Relaxed point defects in Be2SnSiAs4 (I-4)

Each is one defect in a periodic cell, named by the atoms that it adds and removes. Nearby atoms may have rearranged, and its site needn't be the most stable one. Unless it was free, the lattice is the bulk crystal's, which may come from another functional.

Ge in place of one As atom (As63Be32GeSi16Sn16, charge -1), relaxed in r2SCAN:
128
Lattice="10.948 10.948 0 -10.948 10.948 0 0 10.948 10.9736" pbc="T T T"
Sn -8.211 8.224 0.012
Sn -2.745 8.199 0.002
Sn 2.733 8.192 0.003
Be -5.491 10.954 0.002
Be -0.001 10.953 -0.001
Be 5.481 10.95 0
Sn -2.747 13.672 0.006
Sn 2.735 13.674 0.002
Sn 8.224 13.671 0.005
Be -5.478 16.417 0.004
Be -0.001 16.435 0.001
Sn -2.743 19.144 0.023
Sn -8.285 13.608 0.081
As -1.191 9.688 1.445
As 4.285 9.686 1.442
As -6.671 15.153 1.421
As -1.191 15.163 1.442
As 4.283 15.166 1.444
As -1.184 20.641 1.434
As -1.188 4.219 1.451
As -4.301 6.733 1.467
As 1.184 6.72 1.466
As -6.66 9.691 1.464
Ge -9.875 12.176 1.492
As -4.304 12.204 1.466
As 1.18 12.201 1.465
As 6.658 12.203 1.463
As -4.306 17.667 1.464
As 1.183 17.684 1.462
Si -2.739 5.475 2.738
Be -5.472 8.226 2.743
Be 0.001 8.213 2.742
Be 5.476 8.217 2.749
Si -2.745 10.947 2.746
Si 2.736 10.943 2.75
Si -8.249 10.97 2.72
Be -5.488 13.702 2.745
Be -0.001 13.695 2.746
Be 5.479 13.695 2.743
Si -8.202 16.403 2.742
Si -2.742 16.421 2.747
Si 2.733 16.424 2.749
Be 0.01 19.179 2.75
Si -2.732 21.892 2.746
Be 10.936 13.696 2.753
As -1.472 7.016 4.047
As -3.992 9.392 4.041
As 1.476 9.39 4.036
As -6.947 12.484 4.041
As -1.474 12.492 4.046
As 4.003 12.495 4.043
As -9.469 14.858 4.032
As -3.995 14.865 4.034
As 1.479 14.867 4.038
As 6.956 14.868 4.033
As -6.952 17.969 4.042
As -1.474 17.975 4.039
As 4.003 17.97 4.046
As -3.994 20.343 4.035
As 1.501 20.327 4.041
As -1.489 23.447 4.056
Be -2.734 8.212 5.487
Be 2.739 8.215 5.49
Sn -0.001 10.935 5.5
Be -8.203 13.685 5.48
Be -2.738 13.692 5.488
Be 2.74 13.69 5.49
Be 8.207 13.689 5.493
Sn -5.478 16.41 5.488
Sn -0.005 16.416 5.491
Sn 5.469 16.405 5.493
Be -2.734 19.168 5.489
Be 2.733 19.158 5.495
Sn -5.474 21.884 5.497
Sn 0.005 21.877 5.469
Sn 5.467 21.89 5.488
Sn 0.012 27.352 5.486
As -3.931 12.426 6.93
As 1.546 12.433 6.935
As -1.558 14.94 6.949
As -9.404 17.9 6.932
As -3.927 17.902 6.931
As 1.548 17.898 6.937
As 7.021 17.896 6.931
As -1.553 20.421 6.948
As -3.925 23.378 6.932
As 1.546 23.367 6.922
As -1.554 25.89 6.948
As -1.559 9.46 6.953
As -7.035 14.942 6.951
As 3.917 14.937 6.958
As -7.035 20.415 6.954
As 3.919 20.413 6.95
Be -2.743 10.96 8.225
Be 2.745 10.968 8.241
Si 0 13.694 8.245
Be -8.209 16.436 8.233
Be -2.736 16.431 8.232
Be 2.729 16.424 8.238
Be 8.214 16.428 8.234
Si -10.942 19.159 8.238
Si -5.477 19.16 8.237
Si -0.007 19.155 8.234
Si 5.469 19.155 8.235
Be -2.737 21.906 8.231
Be 2.739 21.905 8.23
Si -5.484 24.616 8.245
Si 0.002 24.63 8.227
Si 5.471 24.636 8.233
As -1.268 12.123 9.502
As -4.208 15.231 9.534
As 1.289 15.219 9.539
As -6.738 17.612 9.527
As -1.256 17.599 9.528
As 4.217 17.597 9.522
As -9.689 20.715 9.529
As -4.216 20.715 9.533
As 1.263 20.706 9.528
As 6.742 20.698 9.531
As -6.748 23.101 9.541
As -1.256 23.082 9.521
As 4.221 23.076 9.523
As -4.214 26.178 9.527
As 1.26 26.184 9.531
As -1.263 28.557 9.523
Be -0.012 10.954 10.954
Be -5.474 16.432 10.972
Be 0.011 16.415 10.968

Ge in place of one As atom (As63Be32GeSi16Sn16, atomic moments summing to 0.6 μB), loosely relaxed in r2SCAN:
128
Lattice="10.948 10.948 0 -10.948 10.948 0 0 10.948 10.9736" pbc="T T T"
Sn 2.735 8.198 0
Be 5.471 10.959 0.003
Sn -8.263 13.613 0.028
Sn -2.739 13.671 0.003
Sn 2.734 13.675 0.002
Sn 8.195 13.691 0.011
Be 0.005 16.426 0.002
Sn -2.726 19.16 0.015
Sn 2.741 19.155 0.016
As -1.207 4.243 1.446
As -6.643 9.678 1.45
As -1.188 9.69 1.44
As 4.283 9.69 1.441
As -6.664 15.151 1.413
As -1.191 15.164 1.442
As 4.282 15.169 1.439
As -4.303 6.74 1.458
As 1.182 6.727 1.461
Ge -9.837 12.229 1.548
As -4.294 12.202 1.46
As 1.179 12.206 1.463
As 6.648 12.208 1.467
As -4.292 17.681 1.466
As 1.181 17.678 1.464
As -1.164 20.667 1.463
Be -5.465 8.221 2.745
Be 0.003 8.221 2.74
Be 5.468 8.219 2.743
Si -2.737 10.948 2.744
Si 2.735 10.949 2.745
Be -5.489 13.69 2.732
Be 0.002 13.698 2.745
Be 5.471 13.703 2.745
Si -8.207 16.401 2.725
Si -2.74 16.417 2.749
Si 8.192 16.434 2.746
Si 2.719 21.865 2.729
Si 8.202 10.957 2.759
Be 10.851 13.721 2.765
Si 2.738 16.425 2.751
Be 0.018 19.172 2.756
As -1.471 7.024 4.042
As -3.986 9.395 4.04
As 1.479 9.395 4.033
As -6.948 12.478 4.036
As -1.474 12.498 4.042
As 4.001 12.5 4.041
As -9.475 14.849 4.015
As -4.005 14.861 4.027
As 1.48 14.871 4.034
As 6.951 14.871 4.038
As -6.956 17.961 4.037
As -1.475 17.976 4.036
As 4.006 17.975 4.049
As -4.001 20.339 4.034
As 1.497 20.317 4.061
As -1.502 23.449 4.077
Be -2.73 8.217 5.489
Be 2.737 8.216 5.481
Sn 0.003 10.944 5.488
Be -8.212 13.674 5.47
Be -2.737 13.696 5.481
Be 2.743 13.699 5.485
Be 8.195 13.699 5.506
Sn -5.477 16.41 5.484
Sn -0.001 16.419 5.485
Sn 5.474 16.413 5.495
Be -2.735 19.168 5.484
Be 2.743 19.153 5.507
Sn -5.475 21.891 5.491
Sn 0.001 21.876 5.484
Sn 5.477 21.886 5.491
Sn 0.002 27.355 5.482
As -3.925 12.436 6.928
As 1.552 12.435 6.925
As -7.039 14.939 6.936
As -1.559 14.949 6.942
As -9.398 17.904 6.927
As -3.928 17.903 6.922
As 1.55 17.897 6.937
As 7.028 17.905 6.933
As -7.033 20.416 6.944
As -1.556 20.415 6.949
As -3.927 23.379 6.934
As 1.549 23.371 6.924
As -1.554 9.479 6.951
As 3.919 14.944 6.954
As 3.928 20.415 6.958
As -1.552 25.896 6.955
Si 0 8.216 8.228
Be -2.743 10.96 8.225
Be 2.749 10.971 8.228
Si 0.01 13.707 8.222
Be -8.21 16.433 8.223
Be -2.737 16.437 8.226
Be 2.736 16.43 8.233
Be 8.216 16.438 8.233
Si -5.476 19.16 8.227
Si -0.002 19.158 8.233
Si 5.482 19.159 8.242
Be -2.735 21.906 8.229
Be 2.739 21.906 8.23
Si -5.475 24.631 8.237
Si 0.002 24.629 8.232
Si 5.466 24.634 8.228
As -1.266 12.169 9.51
As -4.219 15.242 9.522
As 1.284 15.232 9.531
As -6.739 17.611 9.516
As -1.258 17.602 9.521
As 4.22 17.605 9.52
As -9.672 20.719 9.531
As -4.211 20.709 9.526
As 1.264 20.708 9.529
As 6.746 20.718 9.54
As -6.728 23.09 9.521
As -1.256 23.079 9.52
As 4.215 23.08 9.52
As -4.202 26.184 9.528
As 1.266 26.183 9.526
As -1.248 28.564 9.529
Be 10.888 21.881 10.913
Be -5.481 16.437 10.969
Be 0.009 16.425 10.965
Be 5.478 16.428 10.965
Sn -2.74 19.15 10.972
Be -5.476 21.901 10.97
Be 0.002 21.904 10.972

One As vacancy (As23Be12Si6Sn6, charge +1), loosely relaxed in r2SCAN:
47
Lattice="2.737 -8.211 -5.4868 2.737 8.211 -5.4868 8.211 -2.737 5.4868" pbc="T T T"
Be 5.509 -2.784 -8.189
Be 5.233 3.054 -8.019
As 6.991 -1.429 -7.065
As 4.01 1.546 -6.947
As 4.076 -4.062 -6.788
Be 2.788 -2.746 -5.519
Be 8.19 -2.745 -5.545
Sn 5.507 0.007 -5.502
Sn 10.918 -0.018 -5.491
Be 8.192 2.735 -5.499
Sn 5.459 5.473 -5.456
Sn 5.358 -5.813 -5.147
As 6.983 -4.029 -4.072
As 3.947 -1.478 -4.053
As 9.367 -1.49 -4.053
As 12.536 -3.999 -4
As 7 1.496 -4.016
As 3.915 3.973 -4.025
Si 5.597 -8.094 -2.859
Be 8.257 -5.426 -2.771
Si 5.502 -2.726 -2.767
Si 10.947 -2.716 -2.77
Be 2.789 0.016 -2.755
Be 8.212 0.008 -2.767
Si 10.905 2.758 -2.758
Be 8.197 5.465 -2.759
Si 5.44 2.733 -2.696
As 9.656 -9.724 -1.493
As 6.784 -6.603 -1.458
As 4.217 -4.265 -1.462
As 9.738 -4.284 -1.463
As 1.296 -1.201 -1.486
As 6.784 -1.201 -1.469
As 9.68 1.199 -1.46
As 6.739 4.296 -1.461
As 4.198 1.174 -1.383
Be 10.703 5.24 -0.25
Be 5.545 -0.011 -0.052
Sn 8.251 -2.74 -0.012
Be 10.945 0.007 -0.015
Sn 8.21 2.746 -0.005
As 9.717 -6.678 1.397
As 6.647 -4.19 1.417
As 4.337 -1.244 1.389
As 9.784 -1.258 1.455
As 6.697 1.253 1.461
Si 8.262 0.017 2.757

One As vacancy (As23Be12Si6Sn6, charge -1), loosely relaxed in r2SCAN:
47
Lattice="2.737 -8.211 -5.4868 2.737 8.211 -5.4868 8.211 -2.737 5.4868" pbc="T T T"
Be 5.517 -2.713 -8.202
Be 5.265 3.018 -7.99
As 4.058 -3.937 -6.945
As 7.017 -1.576 -6.912
As 4.037 1.518 -6.903
Be 8.132 -2.872 -5.467
Sn 5.541 -0.05 -5.485
Sn 10.909 -0.016 -5.467
Be 2.767 2.752 -5.479
Sn 4.977 -5.922 -5.351
As 6.822 -4.208 -4.126
As 3.921 -1.499 -4.072
As 12.626 -3.871 -4.038
As 9.369 -1.541 -4.027
As 7.02 1.487 -4.012
As 3.956 4.007 -4.021
Si 5.367 -8.11 -2.823
Be 8.161 -5.494 -2.779
Si 5.476 -2.788 -2.806
Be 2.805 0.016 -2.777
Be 8.216 -0.012 -2.752
Si 10.97 -2.727 -2.748
Si 5.464 2.729 -2.688
As 9.696 -9.687 -1.479
As 9.68 -4.298 -1.492
As 1.351 -1.162 -1.451
As 6.721 -1.21 -1.488
As 6.756 -6.692 -1.439
As 4.233 -4.284 -1.427
As 4.16 1.215 -1.404
As 9.716 1.206 -1.446
As 6.767 4.291 -1.432
Be 10.974 -5.49 -0.079
Be 5.465 -0.011 -0.054
Be 0.068 0.116 -0.131
Be 5.514 -5.506 -0.001
Sn 8.23 -2.719 -0.031
Sn 8.292 2.796 0.019
Sn 2.803 -2.698 0.067
As 9.756 -6.698 1.434
As 6.684 -4.2 1.447
As 9.766 -1.237 1.45
As 6.676 1.283 1.389
As 4.341 -1.217 1.5
Be 5.496 -2.737 2.734
Si 8.228 0.091 2.715
Si 8.227 -5.434 2.763

One As vacancy (As23Be12Si6Sn6, atomic moments summing to 0.5 μB), relaxed in r2SCAN:
47
Lattice="2.737 -8.211 -5.4868 2.737 8.211 -5.4868 8.211 -2.737 5.4868" pbc="T T T"
Be 5.507 -2.761 -8.197
Be 5.269 3.03 -8.029
As 6.991 -1.528 -6.967
As 4.071 -3.983 -6.871
As 4.033 1.533 -6.938
Be 8.176 -2.8 -5.499
Be 2.779 -2.735 -5.544
Sn 5.521 -0.016 -5.487
Sn 10.92 -0.012 -5.479
Be 2.756 2.745 -5.497
Sn 5.492 5.487 -5.442
Sn 5.172 -5.805 -5.192
As 6.93 -4.085 -4.089
As 3.932 -1.478 -4.053
As 12.554 -3.965 -4.013
As 9.373 -1.506 -4.041
As 7.01 1.496 -4.011
As 3.935 3.984 -4.025
Si 5.508 -8.153 -2.8
Be 8.215 -5.447 -2.773
Si 5.497 -2.743 -2.783
Si 10.953 -2.719 -2.759
Be 2.798 0.031 -2.752
Be 8.215 0.002 -2.759
Si 5.444 2.726 -2.685
As 9.67 -9.703 -1.491
As 9.705 -4.278 -1.469
As 1.318 -1.19 -1.474
As 6.751 -1.191 -1.472
As 9.7 1.199 -1.455
As 6.773 -6.643 -1.449
As 4.228 -4.268 -1.447
As 4.163 1.216 -1.37
As 6.754 4.291 -1.448
Be 10.762 5.313 -0.23
Be 5.482 -5.489 -0.009
Sn 8.236 -2.717 -0.017
Be 5.496 -0.002 -0.048
Sn 8.233 2.753 0.003
As 9.744 -6.685 1.405
As 6.669 -4.199 1.429
As 4.341 -1.243 1.44
As 6.682 1.261 1.438
As 9.778 -1.245 1.453
Si 8.2 -5.45 2.74
Be 5.479 -2.75 2.729
Si 8.256 0.056 2.743
